Relaxed surfaces of PbNi3O4 (P4/nmm)

Miller indices refer to the conventional cell with roughly a = 4.1 Å, c = 12.4 Å. A slab's termination, or an adsorbate's site, needn't be the most stable one. Unless it was free, the lattice is the bulk crystal's, which may come from another functional.

A (001) slab (12 Ni, 16 O and 4 Pb atoms), relaxed in r2SCAN+U with the first 8 atoms held:
32
Lattice="5.7854 0 0 0 5.7793 0 0 0 23.9519" pbc="T T F"
Ni 1.446 1.428 11.4
O 0 2.875 11.44
O 2.893 2.875 11.44
Ni 4.339 4.318 11.4
O 0 5.765 11.44
O 2.892 5.765 11.44
Ni 4.339 1.43 11.466
Ni 1.446 4.319 11.466
O 0 0.006 7.229
O 2.893 0.006 7.229
Ni 1.446 1.453 7.248
O 0 2.896 7.229
O 2.893 2.896 7.229
Ni 4.339 4.343 7.248
Ni 4.339 1.453 7.258
Ni 1.446 4.343 7.258
O 1.446 1.441 9.332
O 4.339 1.439 9.346
Ni 0 2.885 9.336
Ni 2.893 2.885 9.336
O 1.446 4.329 9.346
O 4.339 4.33 9.332
Ni 0 5.774 9.336
Ni 2.892 5.774 9.336
Pb 4.339 1.423 14.448
Pb 1.446 4.313 14.448
O 0 2.868 15.596
O 2.893 2.868 15.596
O 0 5.757 15.596
O 2.893 5.757 15.596
Pb 1.446 1.423 16.746
Pb 4.339 4.313 16.746
